Relaxed point defects in Cu2BeSnS4 (I-4)

Each is one defect in a periodic cell, named by the atoms that it adds and removes. Nearby atoms may have rearranged, and its site needn't be the most stable one. Unless it was free, the lattice is the bulk crystal's, which may come from another functional.

Be in place of one Sn atom (Be7Cu12S24Sn5, charge -2), relaxed in r2SCAN:
48
Lattice="2.6525 -7.9575 -5.2193 2.6525 7.9575 -5.2193 7.9575 -2.6525 5.2193" pbc="T T T"
Cu 5.372 -2.694 -7.868
Sn 7.955 -0.023 -7.828
S 4.12 -3.983 -6.41
S 6.472 -1.268 -6.386
S 4.111 1.329 -6.395
Be 5.397 -5.337 -5.326
Cu 7.999 -2.702 -5.338
Cu 2.661 -2.656 -5.206
Be 10.585 -0.018 -5.232
Cu 2.669 7.938 -5.22
Be 5.34 0.087 -5.128
Cu 7.885 2.593 -5.104
Cu 2.727 2.696 -5.11
Be 5.282 5.217 -5.121
S 4.04 -6.497 -4.074
S 6.629 -4.095 -4.062
S 11.898 -4.148 -4.066
S 3.995 -1.191 -4.024
S 9.276 -1.205 -4.048
S 6.435 1.324 -3.868
S 4.173 3.986 -3.874
Cu 2.682 -5.317 -2.63
Cu 7.953 -5.301 -2.603
Sn 5.302 -2.665 -2.609
Sn 10.637 -2.646 -2.628
Cu 7.897 0.064 -2.648
Sn 10.604 2.645 -2.576
Be 5.303 2.658 -2.612
Cu 7.88 5.239 -2.604
Cu 2.711 0.045 -2.536
S 3.978 1.52 -1.347
S 6.629 3.798 -1.348
S 9.124 -9.293 -1.199
S 6.743 -6.64 -1.168
S 3.855 -3.984 -1.165
S 9.159 -3.95 -1.188
S 1.504 -1.376 -1.163
S 6.766 -1.338 -1.179
S 9.163 1.315 -1.161
Cu 5.258 0.094 -0.082
Be 7.87 2.679 -0.113
Be 7.953 -2.65 -0.002
S 9.248 -6.777 1.184
S 6.656 -3.862 1.179
S 9.268 -1.47 1.194
S 3.984 -1.432 1.156
S 6.643 1.458 1.178
Sn 7.956 0.007 2.607

Be in place of one Sn atom (Be7Cu12S24Sn5, charge -1, atomic moments summing to 0.9 μB), relaxed in r2SCAN:
48
Lattice="2.6525 -7.9575 -5.2193 2.6525 7.9575 -5.2193 7.9575 -2.6525 5.2193" pbc="T T T"
Cu 5.347 -2.712 -7.891
Sn 7.955 -0.01 -7.831
S 4.119 -3.985 -6.407
S 6.469 -1.282 -6.406
S 4.111 1.335 -6.392
Be 5.399 -5.339 -5.312
Cu 8.001 -2.701 -5.342
Cu 2.665 -2.656 -5.207
Be 10.586 -0.011 -5.225
Be 5.341 0.08 -5.127
Cu 7.882 2.588 -5.123
Cu 2.725 2.699 -5.111
Be 5.288 5.223 -5.119
S 4.033 -6.497 -4.079
S 6.638 -4.096 -4.061
S 11.9 -4.13 -4.07
S 3.997 -1.189 -4.025
S 9.272 -1.205 -4.049
S 6.446 1.329 -3.874
S 4.172 3.977 -3.877
Cu 2.681 -5.323 -2.632
Cu 7.952 -5.31 -2.607
Sn 5.307 -2.665 -2.607
Sn 10.629 -2.647 -2.614
Cu 7.898 0.065 -2.649
Be 5.308 2.654 -2.588
Sn 10.612 2.651 -2.572
Cu 7.868 5.237 -2.614
Cu 2.715 0.054 -2.546
S 3.983 1.511 -1.341
S 6.634 3.802 -1.341
S 9.117 -9.292 -1.2
S 6.744 -6.633 -1.165
S 3.854 -3.984 -1.169
S 9.15 -3.957 -1.183
S 1.511 -1.368 -1.165
S 6.768 -1.333 -1.18
S 9.163 1.318 -1.159
Cu 5.267 0.082 -0.088
Be 7.873 2.682 -0.092
Be 7.95 -2.653 0.013
Cu 0.017 -0.018 -0.023
S 9.256 -6.774 1.187
S 6.648 -3.865 1.188
S 9.269 -1.468 1.197
S 3.982 -1.424 1.156
S 6.643 1.456 1.18
Sn 7.949 0.001 2.613

Sn in place of one S atom (Be6Cu12S23Sn7, charge -2), loosely relaxed in r2SCAN:
48
Lattice="2.6525 -7.9575 -5.2193 2.6525 7.9575 -5.2193 7.9575 -2.6525 5.2193" pbc="T T T"
Cu 5.42 -2.581 -7.901
Cu 4.984 2.844 -7.67
S 4.176 -3.886 -6.538
S 6.534 -1.356 -6.344
S 4.073 1.263 -6.338
Be 5.405 -5.148 -5.37
Cu 8.034 -2.661 -5.21
Cu 2.709 -2.615 -5.244
Be 5.335 -0.056 -5.221
Sn 3.77 -6.482 -4.244
S 6.646 1.164 -4.109
S 4.02 4.142 -4.116
S 11.776 -4.264 -4.022
S 6.651 -4.076 -4.027
S 3.967 -1.164 -3.98
S 9.344 -1.187 -4.048
Sn 5.358 2.67 -2.696
Sn 5.367 -7.971 -2.637
Cu 7.943 -5.306 -2.577
Sn 5.288 -2.669 -2.599
Sn 10.612 -2.668 -2.624
Cu 2.609 0.027 -2.556
Cu 7.935 -0.018 -2.642
Cu 8.079 5.041 -2.626
S 9.06 -9.302 -1.325
S 6.815 -6.689 -1.155
S 3.78 -3.925 -1.169
S 9.145 -3.937 -1.187
S 6.749 -1.354 -1.196
S 9.072 1.321 -1.22
S 3.912 1.439 -1.195
S 6.777 3.914 -1.167
S 1.611 -0.789 -0.66
Be 8.002 -7.983 -0.058
Cu 10.16 5.138 -0.1
Cu 5.34 -5.324 -0.031
Be 7.912 -2.689 0.024
Cu 5.245 -0.067 0.029
Cu 10.568 0.043 -0.049
Be 7.867 2.501 -0.042
Be 2.678 -2.465 0.105
S 9.321 -6.827 0.965
S 6.755 -3.974 1.142
S 9.257 -1.464 1.184
S 6.57 1.402 1.209
S 4.099 -1.603 1.313
Sn 7.967 0.007 2.61
Sn 8.304 -5.278 2.778

Sn in place of one S atom (Be6Cu12S23Sn7, charge -1, atomic moments summing to 0.7 μB), loosely relaxed in r2SCAN:
48
Lattice="2.6525 -7.9575 -5.2193 2.6525 7.9575 -5.2193 7.9575 -2.6525 5.2193" pbc="T T T"
Cu 5.425 -2.55 -7.907
Sn 7.973 -0.047 -7.772
Cu 5.022 2.787 -7.696
S 4.16 -3.858 -6.548
S 4.105 1.243 -6.364
S 6.524 -1.39 -6.295
Be 5.439 -5.092 -5.466
Cu 2.671 -2.657 -5.224
Cu 8.026 -2.719 -5.168
Be 5.313 -0.07 -5.196
Sn 3.826 -6.53 -4.297
S 6.629 1.168 -4.094
S 4.029 4.149 -4.1
S 11.809 -4.223 -4.028
S 6.609 -4.128 -4.013
S 3.954 -1.188 -3.982
S 9.32 -1.203 -4.035
Sn 5.39 2.695 -2.697
Cu 7.931 -5.349 -2.577
Sn 5.274 -2.677 -2.592
Sn 10.588 -2.677 -2.611
Cu 2.616 0.028 -2.562
Cu 7.933 -0.011 -2.63
Cu 8.143 5.106 -2.585
S 9.094 -9.23 -1.288
S 9.128 -3.974 -1.187
S 3.749 -3.903 -1.172
S 6.746 -1.352 -1.199
S 9.093 1.313 -1.218
S 3.942 1.45 -1.229
S 6.798 3.927 -1.167
S 6.773 -6.678 -1.136
S 1.682 -0.739 -0.622
Cu 10.148 5.06 -0.282
Cu 10.596 0.028 -0.059
Be 7.956 -7.962 -0.017
Cu 5.276 -5.296 -0.047
Be 7.904 -2.694 0.003
Cu 5.25 -0.068 0.033
Be 7.9 2.51 -0.042
Be 2.701 -2.46 0.137
S 9.305 -6.85 1.026
S 6.709 -3.953 1.118
S 9.27 -1.48 1.163
S 6.581 1.417 1.188
S 4.107 -1.569 1.362
Sn 7.988 0.02 2.566
Sn 8.248 -5.231 2.753

Sn in place of one Cu atom (Be6Cu11S24Sn7, charge +3), relaxed in r2SCAN:
48
Lattice="2.6525 -7.9575 -5.2193 2.6525 7.9575 -5.2193 7.9575 -2.6525 5.2193" pbc="T T T"
Sn 5.308 -0.002 -10.423
Cu 5.32 -2.679 -7.803
Sn 8.035 -0.122 -7.689
S 4.107 -3.979 -6.383
S 6.464 -1.347 -6.36
S 4.147 1.332 -6.386
Be 5.381 -5.253 -5.296
Cu 7.955 -2.691 -5.216
Cu 2.657 -2.642 -5.214
Be 5.297 -0.001 -5.192
Be 10.566 0.036 -5.16
Cu 2.665 2.637 -5.215
Cu 7.95 2.644 -5.207
Be 5.351 5.236 -5.168
S 9.27 -1.194 -4.051
S 6.608 -4.126 -4.022
S 3.99 -1.201 -4.04
S 6.618 1.186 -4.044
S 3.989 4.117 -4.04
S 4.088 -6.429 -3.916
S 11.814 -4.176 -3.917
Sn 10.487 2.56 -2.725
Cu 2.639 -5.264 -2.584
Cu 7.954 -5.294 -2.596
Sn 5.318 -2.632 -2.61
Cu 2.69 0.026 -2.648
Cu 7.933 -0.003 -2.604
Sn 5.308 2.64 -2.638
Sn 10.497 -2.532 -2.475
S 9.094 -9.191 -1.312
S 1.523 -1.416 -1.315
S 6.792 -6.635 -1.168
S 3.85 -3.951 -1.187
S 9.124 -3.988 -1.16
S 6.763 -1.331 -1.179
S 3.85 1.348 -1.194
S 9.141 1.316 -1.172
S 6.756 3.971 -1.212
Be 7.884 2.616 -0.102
Be 7.93 -2.655 -0.028
Cu 5.321 0.018 -0.009
S 6.612 -3.832 1.149
S 9.284 -1.494 1.143
S 9.284 -6.775 1.163
S 3.969 -1.435 1.152
S 6.628 1.496 1.168
Cu 5.265 -2.659 2.548
Sn 8.08 0.093 2.47

Sn in place of one Cu atom (Be6Cu11S24Sn7, charge +1), relaxed in r2SCAN:
48
Lattice="2.6525 -7.9575 -5.2193 2.6525 7.9575 -5.2193 7.9575 -2.6525 5.2193" pbc="T T T"
Sn 5.279 -0.023 -10.376
Cu 5.375 -2.696 -7.792
Cu 5.276 2.654 -7.8
S 4.134 -3.995 -6.36
S 6.51 -1.285 -6.434
S 4.11 1.299 -6.411
Cu 7.999 -2.597 -5.256
Be 5.433 -5.227 -5.225
Cu 2.665 -2.648 -5.207
Be 5.32 0 -5.237
Cu 7.953 2.651 -5.167
Be 5.343 5.212 -5.246
S 4.022 -1.183 -4.066
S 3.985 4.101 -4.067
S 6.701 -4.023 -4.049
S 9.314 -1.164 -4.049
S 6.614 1.175 -4.03
S 4.266 -6.276 -3.837
S 11.624 -4.39 -3.772
Cu 2.69 0.064 -2.677
Sn 10.581 2.555 -2.669
Cu 7.884 5.276 -2.667
Cu 7.952 -5.281 -2.595
Sn 5.306 -2.653 -2.62
Cu 7.951 -0.015 -2.593
Sn 5.299 2.646 -2.638
Sn 5.426 -7.975 -2.548
Sn 10.499 -2.632 -2.528
S 8.944 -9.051 -1.422
S 1.674 -1.543 -1.412
S 3.893 -4.01 -1.175
S 6.759 -1.353 -1.184
S 9.127 1.334 -1.166
S 3.838 1.358 -1.199
S 6.748 3.967 -1.205
S 6.769 -6.573 -1.132
S 9.095 -3.968 -1.111
Be 7.934 -7.885 -0.006
Be 7.909 -2.656 0.023
Cu 5.272 -0.036 -0.047
Cu 10.599 -0.028 -0.007
Be 7.822 2.595 -0.031
S 3.929 -1.476 1.121
S 6.528 1.434 1.136
S 9.303 -6.808 1.153
S 6.635 -3.852 1.218
S 9.236 -1.452 1.181
Sn 7.988 0.122 2.534

Sn in place of one Cu atom (Be6Cu11S24Sn7, charge +2, atomic moments summing to 0.8 μB), relaxed in r2SCAN:
48
Lattice="2.6525 -7.9575 -5.2193 2.6525 7.9575 -5.2193 7.9575 -2.6525 5.2193" pbc="T T T"
Sn 5.308 -0.002 -10.379
Cu 5.324 -2.686 -7.804
Cu 5.286 2.68 -7.794
Sn 8.055 -0.06 -7.729
S 4.115 -3.993 -6.371
S 6.483 -1.316 -6.408
S 4.127 1.312 -6.4
Be 5.413 -5.237 -5.257
Cu 2.66 -2.647 -5.209
Cu 7.989 -2.629 -5.249
Be 5.309 -0.004 -5.218
Be 10.581 0.052 -5.193
Cu 2.655 2.629 -5.218
Cu 7.954 2.649 -5.176
Be 5.338 5.229 -5.21
S 4.011 -1.199 -4.055
S 3.983 4.111 -4.053
S 6.668 -4.065 -4.044
S 9.294 -1.174 -4.048
S 6.614 1.177 -4.038
S 4.203 -6.325 -3.857
S 11.705 -4.289 -3.857
Cu 2.693 0.035 -2.671
Sn 10.535 2.556 -2.695
Cu 7.952 -5.287 -2.596
Sn 5.317 -2.646 -2.614
Cu 7.939 -0.009 -2.597
Sn 5.299 2.642 -2.641
Sn 10.498 -2.586 -2.505
S 9.017 -9.125 -1.362
S 1.595 -1.486 -1.366
S 3.875 -3.976 -1.173
S 6.76 -1.344 -1.179
S 9.133 1.321 -1.168
S 3.84 1.353 -1.202
S 6.752 3.964 -1.215
S 6.783 -6.604 -1.145
S 9.111 -3.981 -1.136
Be 7.847 2.598 -0.068
Be 7.922 -2.657 -0.004
Cu 5.286 -0.008 -0.032
S 3.943 -1.452 1.135
S 9.295 -6.793 1.161
S 6.627 -3.84 1.185
S 9.261 -1.476 1.161
S 6.577 1.456 1.157
Cu 5.249 -2.661 2.544
Sn 8.03 0.093 2.508

Sn in place of one Be atom (Be5Cu12S24Sn7, charge +2), relaxed in r2SCAN:
48
Lattice="2.6525 -7.9575 -5.2193 2.6525 7.9575 -5.2193 7.9575 -2.6525 5.2193" pbc="T T T"
Cu 5.247 -2.731 -7.909
S 6.65 -1.483 -6.62
S 3.942 1.459 -6.598
S 4.11 -3.991 -6.404
Be 5.286 -5.301 -5.232
Cu 7.992 -2.71 -5.192
Sn 5.297 -0.022 -5.217
Be 5.302 5.295 -5.227
S 3.988 -6.497 -4.066
S 11.926 -4.11 -4.066
S 9.256 -1.163 -4.08
S 4.002 4.079 -4.067
S 6.618 -4.124 -4.049
S 6.785 1.342 -3.85
S 3.814 -1.36 -3.826
Sn 5.432 -7.904 -2.741
Cu 2.686 -5.259 -2.692
Sn 10.482 -2.728 -2.728
Cu 7.962 -5.3 -2.599
Sn 10.615 2.652 -2.602
Sn 5.376 -2.769 -2.491
Cu 2.571 0.039 -2.501
Cu 8.024 -0.039 -2.53
Sn 5.259 2.755 -2.492
S 9.137 -9.255 -1.198
S 6.76 -6.631 -1.183
S 3.81 -4.016 -1.156
S 9.141 -3.967 -1.163
S 6.789 -1.34 -1.156
S 3.844 1.34 -1.152
S 9.153 1.356 -1.164
S 6.823 3.994 -1.164
S 1.437 -1.358 -1.139
Cu 10.59 -10.578 -0.021
Be 7.95 -7.96 -0.038
Cu 10.566 -5.356 -0.022
Cu 5.371 -5.241 -0.005
Be 7.979 -2.643 0.023
Cu 5.33 0.004 0.013
Cu 10.554 0.025 0.033
Be 7.959 2.64 0.004
S 4.007 -1.504 1.135
S 9.23 -6.773 1.162
S 6.681 -3.826 1.195
S 9.276 -1.457 1.207
S 6.646 1.472 1.185
Cu 5.328 -2.651 2.596
Sn 7.946 0.012 2.608

Sn in place of one Be atom (Be5Cu12S24Sn7, charge +1, atomic moments summing to 0.8 μB), loosely relaxed in r2SCAN:
48
Lattice="2.6525 -7.9575 -5.2193 2.6525 7.9575 -5.2193 7.9575 -2.6525 5.2193" pbc="T T T"
Cu 5.247 -2.738 -7.93
S 6.708 -1.541 -6.696
S 3.897 1.51 -6.638
S 4.118 -3.989 -6.416
Be 5.296 -5.3 -5.233
Cu 7.967 -2.7 -5.194
Sn 5.297 -0.039 -5.202
Be 5.308 5.279 -5.222
S 4 -6.495 -4.069
S 9.216 -1.152 -4.101
S 4.016 4.052 -4.071
S 6.608 -4.115 -4.046
S 11.911 -4.094 -4.047
S 3.728 -1.441 -3.759
S 6.849 1.416 -3.805
Sn 5.424 -7.945 -2.751
Cu 2.688 -5.259 -2.701
Sn 10.483 -2.671 -2.722
Cu 7.954 -5.3 -2.601
Sn 10.616 2.64 -2.587
Sn 5.322 -2.773 -2.487
Cu 2.573 0.04 -2.489
Cu 8.02 -0.032 -2.527
Sn 5.303 2.756 -2.497
S 9.12 -9.257 -1.192
S 6.744 -6.636 -1.202
S 9.148 -3.966 -1.175
S 6.803 -1.361 -1.175
S 3.857 1.353 -1.158
S 3.805 -4.056 -1.129
S 1.426 -1.362 -1.111
S 9.149 1.365 -1.141
S 6.827 4.007 -1.129
Cu 10.585 -10.574 -0.007
Be 7.917 -7.955 -0.039
Cu 10.565 -5.375 -0.039
Cu 5.406 -5.221 0.009
Be 7.993 -2.647 0.018
Cu 5.37 0.023 -0.021
Cu 10.552 0.02 0.033
Be 7.967 2.658 0.011
S 9.207 -6.779 1.147
S 4.041 -1.496 1.092
S 6.709 -3.807 1.21
S 9.285 -1.455 1.209
S 6.654 1.48 1.19
Cu 5.311 -2.656 2.596
Sn 7.939 0.003 2.612

One Cu vacancy (Be12Cu23S48Sn12, charge -1), relaxed in r2SCAN:
95
Lattice="-7.9575 -7.9575 -5.2193 7.9575 -7.9575 -5.2193 5.305 -5.305 10.4386" pbc="T T T"
S 1.345 -14.439 -9.291
Cu 0.012 -13.286 -7.852
S -1.193 -14.625 -6.428
S 1.181 -11.925 -6.41
Cu -2.627 -13.285 -5.228
Cu 2.646 -13.273 -5.225
Be -5.298 -10.603 -5.249
Be -0.001 -10.612 -5.229
Be 5.31 -10.614 -5.19
Cu 2.663 -7.963 -5.223
S 6.614 -9.433 -4.072
S 4.007 -17.114 -4.029
S 1.304 -14.737 -4.039
S -1.305 -11.805 -4.039
S 3.97 -11.812 -4.039
S -3.99 -9.425 -4.027
S 1.306 -9.421 -4.042
S -1.314 -6.487 -4.035
S 3.994 -6.491 -4.034
Sn 5.33 -7.992 -2.667
Sn -5.334 -7.923 -2.661
Cu 2.656 -15.929 -2.614
Sn 0.004 -13.269 -2.61
Sn 5.304 -13.253 -2.617
Cu -2.653 -10.625 -2.609
Cu 2.645 -10.601 -2.604
Cu 7.946 -10.583 -2.631
Sn -0.001 -7.954 -2.615
Cu -2.67 -5.299 -2.605
Cu 2.661 -5.292 -2.613
S 1.436 -17.231 -1.177
S 3.842 -14.568 -1.191
S 1.461 -11.951 -1.181
S 6.782 -11.956 -1.193
S -3.846 -11.95 -1.173
S -1.462 -9.268 -1.187
S 3.854 -9.258 -1.196
S 9.16 -9.259 -1.197
S -3.851 -6.662 -1.194
S 1.471 -6.647 -1.193
S -1.468 -3.968 -1.185
S 3.866 -3.98 -1.175
Cu 5.308 -15.909 -0.002
Be -2.653 -13.25 0.022
Be 2.65 -13.265 -0.002
Be 7.959 -13.265 0.002
Cu 0.002 -10.604 0.002
Cu 5.314 -10.617 -0.013
Cu 10.596 -10.601 0.009
Be -2.662 -7.963 -0.004
Be 2.664 -7.958 -0.012
Be 7.957 -7.963 -0.024
Cu 0.006 -5.311 -0.006
S 3.956 -17.374 1.179
S 1.337 -14.434 1.191
S 6.648 -14.447 1.191
S -1.35 -12.052 1.199
S 3.962 -12.07 1.175
S 9.265 -12.077 1.188
S 1.348 -9.133 1.181
S 6.65 -9.149 1.175
S -1.348 -6.77 1.18
S 3.967 -6.768 1.181
S 1.346 -3.839 1.178
Sn 2.643 -15.917 2.602
Sn 7.959 -15.922 2.608
Cu -0.029 -13.276 2.636
Cu 5.295 -13.253 2.615
Cu 10.633 -13.238 2.634
Sn 2.653 -10.606 2.606
Sn 7.959 -10.604 2.612
Cu -0.008 -7.952 2.615
Cu 5.317 -7.948 2.602
Sn 2.655 -5.3 2.607
Sn -2.688 -10.633 2.661
S 4.111 -14.608 4.029
S 9.424 -14.612 4.032
S 1.19 -11.911 4.037
S 6.492 -11.913 4.04
S -1.188 -9.296 4.032
S 4.129 -9.298 4.026
S 1.197 -6.615 4.039
S 6.486 -6.602 4.042
S -1.18 -14.602 4.079
S 11.79 -11.914 4.074
Cu 2.653 -13.259 5.219
Be -0.006 -10.603 5.249
Be 5.308 -10.599 5.23
Be 10.604 -10.61 5.188
Cu 2.689 -7.939 5.216
Cu 7.938 -7.941 5.24
S 1.332 -9.394 6.389
S 6.599 -9.407 6.422
S 4.011 -6.491 6.424
Sn 5.334 -7.925 7.888
